Relaxed point defects in ZnAl2 (P-3m1)

Each is one defect in a periodic cell, named by the atoms that it adds and removes. Nearby atoms may have rearranged, and its site needn't be the most stable one. Unless it was free, the lattice is the bulk crystal's, which may come from another functional.

One interstitial H atom (Al24HZn12), relaxed in r2SCAN with the lattice free:
37
Lattice="5.6833 0 -13.3945 -2.8416 -4.9219 -13.3946 0 0 -20.0918" pbc="T T T"
Al 2.855 -3.28 -37.986
Al 1.438 -4.065 -35.702
Zn 0.016 -4.864 -33.465
Al 0.002 -3.277 -31.267
Al 2.855 -3.28 -31.291
Al 4.284 -0.81 -31.267
Al -1.303 -4.158 -28.956
Al 1.465 -4.118 -29.014
Al 2.824 -1.656 -29.014
Zn -2.827 -4.91 -26.805
Zn -1.416 -2.463 -26.805
Zn 1.398 -2.461 -26.827
Zn 2.805 -0.025 -26.768
Al 2.855 -3.28 -24.703
Al 0.021 -3.291 -24.586
Al 1.438 -0.83 -24.569
Al 4.262 -0.819 -24.586
H 2.855 -3.28 -22.823
Al 1.332 -4.161 -22.259
Al -1.439 -4.114 -22.307
Al 0.026 -1.66 -22.312
Al 2.853 -1.52 -22.259
Zn -1.393 -2.471 -20.089
Zn 1.443 -2.465 -20.108
Zn 0.033 -0.029 -20.13
Zn 5.68 -0.005 -20.089
Al 0.02 -3.264 -17.889
Al 1.441 -0.806 -17.889
Al 4.286 -0.831 -17.889
Al -1.406 -4.064 -15.62
Al 2.884 -1.66 -15.61
Al 0.025 -1.618 -15.615
Zn -1.39 -2.427 -13.432
Zn 1.438 -2.441 -13.392
Zn 2.903 -0.028 -13.373
Al 1.418 -0.821 -11.192
Al -0.01 -1.64 -8.917
